Relaxed surfaces of Si3O6S (P1)

Miller indices refer to the conventional cell with roughly a = 12.1 Å, b = 12.1 Å, c = 5.0 Å, alpha = 82.1°, beta = 82.1°, gamma = 118.1°. A slab's termination, or an adsorbate's site, needn't be the most stable one. Unless it was free, the lattice is the bulk crystal's, which may come from another functional.

A (1-10) slab (24 O, 4 S and 12 Si atoms), relaxed in r2SCAN with the first 17 atoms held:
40
Lattice="4.9816 0 0 -1.5275 12.0278 0 0 0 25.0865" pbc="T T F"
O 1.333 11.771 10.805
O -0.155 7.388 11.072
O 3.304 4.327 11.176
Si 3.941 0.818 11.342
Si 0.015 11.045 11.396
O 0.375 0.106 11.603
O 1.316 5.612 12.322
Si 0.177 6.737 12.506
Si 2.76 4.944 12.56
O 3.395 1.436 12.724
O 0.358 10.391 12.827
O 3.81 6.056 13.079
O 0.702 7.87 13.52
O 2.613 3.772 13.662
Si 0.784 9.398 14.019
Si 3.086 2.283 14.057
O 2.294 9.719 14.475
O 2.466 7.921 6.771
Si 1.928 7.738 8.177
O 1.744 5.981 8.491
O 0.434 8.206 8.644
Si 1.17 4.613 8.788
O -0.347 4.21 8.91
O 2.147 3.38 9.048
O 2.872 8.068 9.498
Si 3.561 3.45 9.87
Si -0.581 8.395 9.855
O 4.113 2.004 10.246
O -0.505 9.934 10.383
O 1.957 1.48 14.918
O 4.446 2.273 14.953
Si 0.47 1.077 15.233
O -0.218 9.616 15.242
O 3.403 11.751 15.695
Si 3.27 9.956 15.78
S 0.845 5.19 16.29
S 1.814 6.92 16.624
O 2.797 9.508 17.159
S 4.28 4.908 17.78
S 3.329 6.618 18.109
